Relaxed structures from a DFT study of GaEt3 adsorbed on bare Si(100), with buckled dimers (p(2×2))

They can include metastable forms and reference structures, such as a clean host or a free molecule. Learned potentials proposed many of the starting structures, and made any amorphous part.

A slab (C6GaH31Si56), relaxed in r2SCAN+rVV10 with the first 32 atoms held:
94
Lattice="10.8715 0 0 0 10.8715 0 0 0 30" pbc="T T F"
H 0.814 0.797 5.007
H 6.227 0.815 5
H 1.92 1.904 5.007
H 7.338 1.927 5
H 3.515 3.532 5.007
H 8.969 3.509 5
H 4.622 4.638 5.007
H 10.08 4.62 5
H 6.25 6.233 5.007
H 0.791 6.251 5
H 7.356 7.339 5.007
H 1.903 7.362 5
H 3.533 8.945 5
H 8.951 8.968 5.007
H 4.644 10.056 5
H 10.057 10.074 5.007
Si 0 0 5.929
Si 5.436 0 5.929
Si 2.718 2.718 5.929
Si 8.154 2.718 5.929
Si 0 5.436 5.929
Si 5.436 5.436 5.929
Si 2.718 8.154 5.929
Si 8.154 8.154 5.929
Si 4.077 1.359 7.287
Si 9.513 1.359 7.287
Si 1.359 4.077 7.287
Si 6.795 4.077 7.287
Si 4.077 6.795 7.287
Si 9.513 6.795 7.287
Si 1.359 9.513 7.287
Si 6.795 9.513 7.287
Si 8.138 0.009 8.642
Si 5.478 2.681 8.646
Si 10.826 2.764 8.64
Si 2.714 5.445 8.649
Si 8.168 5.418 8.642
Si 0.046 8.107 8.641
Si 5.392 8.199 8.64
Si 2.725 10.864 8.646
Si 1.335 1.386 9.903
Si 4.099 4.059 9.926
Si 6.775 6.809 9.892
Si 9.532 9.491 9.896
Si 6.815 1.345 10.093
Si 9.495 4.094 10.102
Si 1.381 6.771 10.096
Si 4.058 9.533 10.094
Si 10.855 0.006 11.214
Si 2.716 2.716 11.242
Si 5.444 5.454 11.245
Si 8.158 8.136 11.21
Si 5.43 0.013 11.494
Si 8.164 2.704 11.509
Si 0.014 5.423 11.506
Si 2.706 8.167 11.498
Si 6.829 9.388 12.7
Si 1.189 9.541 12.715
Si 9.678 1.355 12.771
Si 4.049 1.493 12.755
Si 1.347 3.906 12.784
Si 6.656 4.06 12.765
Si 4.193 6.798 12.762
Si 9.544 6.947 12.752
Si 3.404 4.726 13.498
Si 7.526 6.082 13.507
Si 2.046 0.644 13.644
Si 8.858 10.185 13.556
Si 5.926 7.71 14.108
Si 4.978 3.156 14.192
Si 10.466 8.589 14.219
Si 0.422 2.277 14.276
H 3.209 9.243 14.919
H 5.227 10.808 15.209
H 2.714 0.051 15.313
H 7.92 10.714 15.366
C 3.302 9.992 15.708
C 4.706 10.337 16.05
H 5.831 5.51 16.444
H 8.378 8.448 16.533
Ga 5.786 8.655 16.468
C 8.066 10.582 16.471
H 2.685 9.684 16.556
H 9.11 10.839 16.676
H 4.766 0.152 16.898
H 7.429 0.494 16.89
C 7.668 9.187 16.92
H 3.917 7.017 17.14
C 5.743 5.896 17.466
C 4.935 7.191 17.505
H 6.76 6.045 17.839
H 7.751 9.133 18.012
H 5.29 5.098 18.063
H 4.834 7.54 18.539

A slab (C6GaH31Si56), relaxed in r2SCAN+rVV10 with the first 32 atoms held:
94
Lattice="10.8715 0 0 0 10.8715 0 0 0 30" pbc="T T F"
H 0.814 0.797 5.007
H 6.227 0.815 5
H 1.92 1.904 5.007
H 7.338 1.927 5
H 3.515 3.532 5.007
H 8.969 3.509 5
H 4.622 4.638 5.007
H 10.08 4.62 5
H 6.25 6.233 5.007
H 0.791 6.251 5
H 7.356 7.339 5.007
H 1.903 7.362 5
H 3.533 8.945 5
H 8.951 8.968 5.007
H 4.644 10.056 5
H 10.057 10.074 5.007
Si 0 0 5.929
Si 5.436 0 5.929
Si 2.718 2.718 5.929
Si 8.154 2.718 5.929
Si 0 5.436 5.929
Si 5.436 5.436 5.929
Si 2.718 8.154 5.929
Si 8.154 8.154 5.929
Si 4.077 1.359 7.287
Si 9.513 1.359 7.287
Si 1.359 4.077 7.287
Si 6.795 4.077 7.287
Si 4.077 6.795 7.287
Si 9.513 6.795 7.287
Si 1.359 9.513 7.287
Si 6.795 9.513 7.287
Si 8.153 0.005 8.649
Si 5.479 2.673 8.639
Si 10.825 2.762 8.638
Si 8.161 5.426 8.645
Si 2.703 5.459 8.641
Si 0.045 8.113 8.645
Si 5.392 8.191 8.643
Si 2.728 10.86 8.644
Si 1.333 1.379 9.898
Si 4.094 4.067 9.886
Si 6.773 6.813 9.914
Si 9.55 9.495 9.922
Si 6.812 1.332 10.09
Si 9.494 4.1 10.091
Si 1.381 6.789 10.105
Si 4.054 9.521 10.094
Si 2.703 2.743 11.191
Si 5.428 5.427 11.233
Si 8.157 8.153 11.237
Si 0.023 0.003 11.257
Si 8.165 2.701 11.486
Si 10.87 5.445 11.495
Si 2.714 8.17 11.531
Si 5.436 10.853 11.488
Si 4.02 1.478 12.665
Si 1.334 3.919 12.732
Si 6.682 4.07 12.736
Si 9.665 1.367 12.76
Si 4.225 6.791 12.761
Si 9.529 6.95 12.765
Si 6.8 9.363 12.766
Si 1.223 9.538 12.818
Si 7.476 6.127 13.481
Si 8.854 10.189 13.51
Si 2.03 0.715 13.645
Si 3.326 4.792 13.578
Si 4.951 3.146 14.053
Si 0.389 2.333 14.24
Si 5.904 7.678 14.199
Si 10.42 8.604 14.233
H 4.901 10.492 15.039
H 7.652 2.081 15.243
H 2.864 1.066 15.389
H 3.247 5.229 15.546
H 7.08 0.469 15.659
H 3.688 9.517 15.872
C 4.322 10.406 15.965
C 7.49 1.394 16.081
H 1.926 4.162 16.136
C 3.551 0.808 16.251
H 8.478 1.158 16.493
Ga 4.72 2.463 16.456
C 2.758 4.79 16.469
H 5.042 10.205 16.762
H 2.341 5.682 16.948
H 2.858 0.682 17.09
C 6.547 1.998 17.12
C 3.774 4.033 17.292
H 6.989 2.91 17.534
H 4.531 4.718 17.684
H 6.428 1.307 17.962
H 3.253 3.605 18.157

A slab (C6GaH31Si56), relaxed in r2SCAN+rVV10 with the first 32 atoms held:
94
Lattice="10.8715 0 0 0 10.8715 0 0 0 30" pbc="T T F"
H 0.814 0.797 5.007
H 6.227 0.815 5
H 1.92 1.904 5.007
H 7.338 1.927 5
H 3.515 3.532 5.007
H 8.969 3.509 5
H 4.622 4.638 5.007
H 10.08 4.62 5
H 6.25 6.233 5.007
H 0.791 6.251 5
H 7.356 7.339 5.007
H 1.903 7.362 5
H 3.533 8.945 5
H 8.951 8.968 5.007
H 4.644 10.056 5
H 10.057 10.074 5.007
Si 0 0 5.929
Si 5.436 0 5.929
Si 2.718 2.718 5.929
Si 8.154 2.718 5.929
Si 0 5.436 5.929
Si 5.436 5.436 5.929
Si 2.718 8.154 5.929
Si 8.154 8.154 5.929
Si 4.077 1.359 7.287
Si 9.513 1.359 7.287
Si 1.359 4.077 7.287
Si 6.795 4.077 7.287
Si 4.077 6.795 7.287
Si 9.513 6.795 7.287
Si 1.359 9.513 7.287
Si 6.795 9.513 7.287
Si 8.144 0.008 8.644
Si 5.48 2.672 8.638
Si 10.832 2.762 8.646
Si 2.707 5.445 8.645
Si 8.177 5.42 8.641
Si 0.039 8.109 8.642
Si 5.391 8.198 8.64
Si 2.723 -0.001 8.65
Si 1.342 1.396 9.927
Si 4.096 4.048 9.9
Si 6.784 6.811 9.885
Si 9.533 9.491 9.911
Si 6.818 1.34 10.09
Si 9.507 4.099 10.106
Si 1.369 6.772 10.092
Si 4.05 9.532 10.092
Si -0.001 0 11.24
Si 5.459 5.42 11.191
Si 8.147 8.145 11.226
Si 2.723 2.737 11.265
Si 5.421 0.013 11.488
Si 8.161 2.717 11.495
Si 0.017 5.433 11.529
Si 2.698 8.154 11.489
Si 6.637 4.054 12.732
Si 4.196 6.74 12.665
Si 6.792 9.398 12.729
Si 9.662 1.372 12.766
Si 4.092 1.511 12.775
Si 1.385 3.946 12.819
Si 9.509 6.947 12.754
Si 1.207 9.513 12.773
Si 2.035 0.699 13.507
Si 8.844 10.19 13.488
Si 7.513 6.046 13.572
Si 3.433 4.755 13.65
Si 5.867 7.671 14.048
Si 0.453 2.263 14.22
Si 5.053 3.117 14.249
Si 10.395 8.615 14.206
H 2.456 7.778 15.111
H 3.79 5.617 15.402
H 7.994 5.969 15.507
H 5.949 10.461 15.675
H 1.416 6.521 15.79
C 2.31 7.125 15.98
H 6.924 4.648 16.104
C 3.553 6.305 16.269
C 7.559 5.476 16.432
Ga 5.229 7.44 16.464
H 2.081 7.781 16.823
H 3.868 9.604 16.767
C 5.915 10.306 16.759
H 8.457 5.053 16.895
H 3.398 5.613 17.103
C 4.847 9.28 17.134
H 6.916 9.984 17.065
H 5.735 0.413 17.214
C 6.819 6.494 17.264
H 7.511 7.249 17.645
H 6.402 5.975 18.137
H 4.757 9.21 18.224

A slab (C6GaH31Si56), relaxed in r2SCAN+rVV10 with the first 32 atoms held:
94
Lattice="10.8715 0 0 0 10.8715 0 0 0 30" pbc="T T F"
H 0.814 0.797 5.007
H 6.227 0.815 5
H 1.92 1.904 5.007
H 7.338 1.927 5
H 3.515 3.532 5.007
H 8.969 3.509 5
H 4.622 4.638 5.007
H 10.08 4.62 5
H 6.25 6.233 5.007
H 0.791 6.251 5
H 7.356 7.339 5.007
H 1.903 7.362 5
H 3.533 8.945 5
H 8.951 8.968 5.007
H 4.644 10.056 5
H 10.057 10.074 5.007
Si 0 0 5.929
Si 5.436 0 5.929
Si 2.718 2.718 5.929
Si 8.154 2.718 5.929
Si 0 5.436 5.929
Si 5.436 5.436 5.929
Si 2.718 8.154 5.929
Si 8.154 8.154 5.929
Si 4.077 1.359 7.287
Si 9.513 1.359 7.287
Si 1.359 4.077 7.287
Si 6.795 4.077 7.287
Si 4.077 6.795 7.287
Si 9.513 6.795 7.287
Si 1.359 9.513 7.287
Si 6.795 9.513 7.287
Si 8.137 0.021 8.64
Si 5.474 2.684 8.646
Si 10.828 2.764 8.642
Si 8.174 5.416 8.644
Si 2.698 5.451 8.642
Si 0.034 8.117 8.646
Si 5.402 8.187 8.643
Si 2.726 10.863 8.647
Si 1.335 1.385 9.907
Si 4.083 4.066 9.905
Si 6.789 6.803 9.906
Si 9.521 9.508 9.903
Si 6.821 1.355 10.1
Si 9.504 4.091 10.108
Si 1.362 6.768 10.098
Si 4.063 9.523 10.085
Si 10.867 0.002 11.227
Si 2.721 2.715 11.234
Si 5.489 5.384 11.226
Si 8.199 8.114 11.227
Si 5.424 0.009 11.48
Si 8.157 2.726 11.524
Si 10.87 5.438 11.531
Si 2.704 8.161 11.483
Si 4.134 6.707 12.721
Si 6.855 9.439 12.721
Si 1.209 9.521 12.741
Si 9.68 1.377 12.773
Si 4.087 1.508 12.753
Si 1.352 3.908 12.781
Si 6.715 4.142 12.786
Si 9.444 6.883 12.785
Si 2.045 0.684 13.507
Si 3.451 4.61 13.476
Si 6.252 7.322 13.503
Si 8.933 10.165 13.468
Si 7.818 5.775 14.13
Si 0.461 2.258 14.247
Si 5.075 3.12 14.199
Si 10.436 8.567 14.161
H 3.942 9.546 14.323
H 1.596 6.518 14.984
C 3.837 9.456 15.41
H 2.84 9.852 15.656
H 4.971 0.418 15.808
Ga 3.8 7.513 15.879
H 5.926 9.812 15.918
C 2.053 6.574 15.979
H 2.702 4.486 16.145
C 4.939 10.24 16.119
H 1.408 7.272 16.529
H 1.052 4.767 16.687
C 2.053 5.205 16.656
H 5.4 5.684 16.726
H 6.277 7.202 16.651
C 5.316 6.758 16.913
H 4.805 10.231 17.203
H 2.418 5.264 17.683
C 4.992 7.034 18.389
H 4.949 8.105 18.602
H 4.033 6.605 18.691
H 5.754 6.609 19.049

A slab (C6GaH31Si56), relaxed in r2SCAN+rVV10 with the first 32 atoms held:
94
Lattice="10.8715 0 0 0 10.8715 0 0 0 30" pbc="T T F"
H 0.814 0.797 5.007
H 6.227 0.815 5
H 1.92 1.904 5.007
H 7.338 1.927 5
H 3.515 3.532 5.007
H 8.969 3.509 5
H 4.622 4.638 5.007
H 10.08 4.62 5
H 6.25 6.233 5.007
H 0.791 6.251 5
H 7.356 7.339 5.007
H 1.903 7.362 5
H 3.533 8.945 5
H 8.951 8.968 5.007
H 4.644 10.056 5
H 10.057 10.074 5.007
Si 0 0 5.929
Si 5.436 0 5.929
Si 2.718 2.718 5.929
Si 8.154 2.718 5.929
Si 0 5.436 5.929
Si 5.436 5.436 5.929
Si 2.718 8.154 5.929
Si 8.154 8.154 5.929
Si 4.077 1.359 7.287
Si 9.513 1.359 7.287
Si 1.359 4.077 7.287
Si 6.795 4.077 7.287
Si 4.077 6.795 7.287
Si 9.513 6.795 7.287
Si 1.359 9.513 7.287
Si 6.795 9.513 7.287
Si 8.147 0.006 8.646
Si 5.479 2.673 8.638
Si 10.835 2.761 8.642
Si 8.167 5.428 8.646
Si 2.699 5.453 8.641
Si 0.045 8.108 8.647
Si 5.392 8.196 8.64
Si 2.727 10.86 8.647
Si 1.343 1.382 9.912
Si 4.091 4.059 9.885
Si 6.772 6.817 9.906
Si 9.535 9.489 9.914
Si 6.814 1.336 10.091
Si 9.513 4.108 10.092
Si 1.377 6.778 10.111
Si 4.046 9.517 10.096
Si 10.87 0.005 11.24
Si 2.699 2.751 11.219
Si 5.399 5.462 11.201
Si 8.148 8.155 11.244
Si 8.171 2.721 11.472
Si 0.015 5.43 11.53
Si 2.723 8.142 11.53
Si 5.431 10.855 11.485
Si 4.034 1.466 12.703
Si 6.683 4.122 12.666
Si 9.656 1.38 12.761
Si 1.431 3.961 12.777
Si 4.192 6.72 12.768
Si 9.52 6.947 12.776
Si 6.768 9.36 12.77
Si 1.205 9.511 12.777
Si 1.977 0.712 13.5
Si 7.449 6.163 13.483
Si 8.814 10.204 13.477
Si 4.942 3.229 13.973
Si 3.231 4.925 13.982
Si 0.44 2.31 14.195
Si 5.848 7.691 14.189
Si 10.378 8.646 14.201
H 4.741 10.763 15.439
H 0.815 6.081 15.471
H 2.051 7.334 15.461
H 8.281 3.321 15.614
C 2.831 5.332 15.788
C 1.752 6.397 15.938
Ga 5.914 2.621 16.088
H 2.527 4.399 16.277
H 3.763 5.655 16.267
H 6.249 10.44 16.28
C 5.206 10.732 16.43
C 7.634 3.497 16.484
H 7.455 4.58 16.49
H 1.536 6.617 16.986
H 4.728 9.917 16.981
C 5.077 1.201 17.163
H 4.022 1.446 17.317
H 8.528 1.97 17.754
C 8.323 3.043 17.769
H 9.28 3.551 17.915
H 5.546 1.15 18.148
H 7.708 3.243 18.649

A slab (C6GaH31Si56), relaxed in r2SCAN+rVV10 with the first 32 atoms held:
94
Lattice="10.8715 0 0 0 10.8715 0 0 0 30" pbc="T T F"
H 0.814 0.797 5.007
H 6.227 0.815 5
H 1.92 1.904 5.007
H 7.338 1.927 5
H 3.515 3.532 5.007
H 8.969 3.509 5
H 4.622 4.638 5.007
H 10.08 4.62 5
H 6.25 6.233 5.007
H 0.791 6.251 5
H 7.356 7.339 5.007
H 1.903 7.362 5
H 3.533 8.945 5
H 8.951 8.968 5.007
H 4.644 10.056 5
H 10.057 10.074 5.007
Si 0 0 5.929
Si 5.436 0 5.929
Si 2.718 2.718 5.929
Si 8.154 2.718 5.929
Si 0 5.436 5.929
Si 5.436 5.436 5.929
Si 2.718 8.154 5.929
Si 8.154 8.154 5.929
Si 4.077 1.359 7.287
Si 9.513 1.359 7.287
Si 1.359 4.077 7.287
Si 6.795 4.077 7.287
Si 4.077 6.795 7.287
Si 9.513 6.795 7.287
Si 1.359 9.513 7.287
Si 6.795 9.513 7.287
Si 8.143 0.011 8.647
Si 5.477 2.679 8.647
Si 10.826 2.764 8.639
Si 2.703 5.448 8.645
Si 8.172 5.418 8.64
Si 0.038 8.115 8.649
Si 5.394 8.197 8.636
Si 2.729 10.861 8.645
Si 1.335 1.383 9.897
Si 4.095 4.066 9.909
Si 6.78 6.813 9.885
Si 9.524 9.492 9.92
Si 6.818 1.342 10.099
Si 9.498 4.091 10.102
Si 1.375 6.776 10.1
Si 4.064 9.53 10.093
Si 0.003 0.005 11.232
Si 2.717 2.715 11.226
Si 5.468 5.421 11.21
Si 8.17 8.115 11.225
Si 8.151 2.718 11.512
Si 10.868 5.442 11.511
Si 2.727 8.155 11.498
Si 5.441 10.865 11.502
Si 6.689 4.141 12.734
Si 4.215 6.752 12.726
Si 6.848 9.381 12.737
Si 9.671 1.37 12.77
Si 4.075 1.497 12.756
Si 1.353 3.926 12.755
Si 9.451 6.894 12.757
Si 1.226 9.52 12.756
Si 2.02 0.705 13.512
Si 3.427 4.692 13.472
Si 8.91 10.164 13.494
Si 7.728 5.841 13.998
Si 6.032 7.559 14.028
Si 5.026 3.167 14.146
Si 0.443 2.292 14.225
Si 10.443 8.559 14.157
H 3.479 8.841 15.166
H 4.723 10.094 15.172
H 8.125 2.397 15.447
C 5.455 8.122 15.742
C 4.37 9.198 15.693
Ga 8.605 4.822 16.021
H 5.098 7.236 16.278
H 6.333 8.482 16.287
C 8.104 2.95 16.394
H 10.652 6.168 16.631
H 7.046 2.974 16.683
H 4.06 9.5 16.696
H 8.768 7.821 16.779
H 10 2.205 17.159
C 9.745 5.92 17.193
C 8.951 2.261 17.459
H 8.612 1.237 17.645
C 9.044 7.205 17.64
H 10.059 5.322 18.053
H 8.131 7 18.204
H 9.688 7.819 18.276
H 8.912 2.793 18.412

A slab (C6GaH31Si56), relaxed in r2SCAN+rVV10 with the first 32 atoms held:
94
Lattice="10.8715 0 0 0 10.8715 0 0 0 30" pbc="T T F"
H 0.814 0.797 5.007
H 6.227 0.815 5
H 1.92 1.904 5.007
H 7.338 1.927 5
H 3.515 3.532 5.007
H 8.969 3.509 5
H 4.622 4.638 5.007
H 10.08 4.62 5
H 6.25 6.233 5.007
H 0.791 6.251 5
H 7.356 7.339 5.007
H 1.903 7.362 5
H 3.533 8.945 5
H 8.951 8.968 5.007
H 4.644 10.056 5
H 10.057 10.074 5.007
Si 0 0 5.929
Si 5.436 0 5.929
Si 2.718 2.718 5.929
Si 8.154 2.718 5.929
Si 0 5.436 5.929
Si 5.436 5.436 5.929
Si 2.718 8.154 5.929
Si 8.154 8.154 5.929
Si 4.077 1.359 7.287
Si 9.513 1.359 7.287
Si 1.359 4.077 7.287
Si 6.795 4.077 7.287
Si 4.077 6.795 7.287
Si 9.513 6.795 7.287
Si 1.359 9.513 7.287
Si 6.795 9.513 7.287
Si 8.143 0.013 8.645
Si 5.478 2.68 8.645
Si 10.825 2.764 8.642
Si 2.705 5.447 8.646
Si 8.172 5.418 8.642
Si 0.037 8.113 8.645
Si 5.395 8.195 8.638
Si 2.728 10.863 8.645
Si 1.336 1.383 9.902
Si 4.099 4.066 9.912
Si 6.779 6.81 9.89
Si 9.524 9.492 9.912
Si 6.821 1.35 10.096
Si 9.496 4.09 10.107
Si 1.367 6.769 10.096
Si 4.062 9.53 10.091
Si 2.72 2.718 11.229
Si 5.476 5.413 11.222
Si 8.17 8.12 11.22
Si 0.004 10.869 11.23
Si 5.442 0.005 11.489
Si 8.153 2.718 11.523
Si 10.862 5.439 11.519
Si 2.716 8.15 11.485
Si 4.2 6.752 12.712
Si 6.846 9.399 12.722
Si 9.676 1.36 12.771
Si 4.083 1.499 12.752
Si 1.352 3.922 12.764
Si 6.687 4.13 12.765
Si 9.444 6.902 12.761
Si 1.219 9.502 12.751
Si 2.033 0.683 13.483
Si 3.424 4.693 13.475
Si 8.909 10.16 13.499
Si 7.693 5.877 13.994
Si 6.005 7.589 13.995
Si 0.469 2.255 14.213
Si 5.016 3.161 14.167
Si 10.444 8.551 14.175
H 8.266 2.581 15.219
H 3.444 8.847 15.153
H 4.677 10.109 15.152
C 5.43 8.143 15.713
C 4.335 9.21 15.674
H 5.082 7.253 16.249
C 8.213 2.555 16.312
Ga 8.431 5.53 16.262
H 6.307 8.51 16.256
H 8.649 1.603 16.632
H 7.152 2.542 16.573
H 10.013 3.672 16.745
H 4.031 9.508 16.68
C 8.933 3.748 16.934
H 8.617 8.021 16.852
C 8.661 7.1 17.439
H 10.834 7.071 17.577
H 8.822 3.752 18.023
H 7.797 7.116 18.115
C 9.964 7.03 18.237
H 10.036 6.107 18.816
H 10.055 7.864 18.939

The free adsorbate (C6GaH15), relaxed in r2SCAN+rVV10:
22
C6GaH15
Ga -0.028 0.168 0.378
C -2.016 2.339 0.013
C -0.634 2.032 0.588
H -2.306 3.383 0.161
H -2.056 2.143 -1.061
H -2.789 1.72 0.474
H -0.602 2.265 1.659
H 0.126 2.682 0.139
C -0.687 -2.596 -0.466
C -1.228 -1.167 -0.44
H -0.498 -2.97 0.542
H -1.38 -3.294 -0.945
H 0.26 -2.657 -1.007
H -1.453 -0.821 -1.457
H -2.189 -1.125 0.084
C 2.729 -0.195 -0.362
C 1.815 -0.344 0.863
H 2.402 -0.827 -1.192
H 2.751 0.834 -0.73
H 3.762 -0.475 -0.138
H 2.183 0.283 1.679
H 1.839 -1.377 1.218
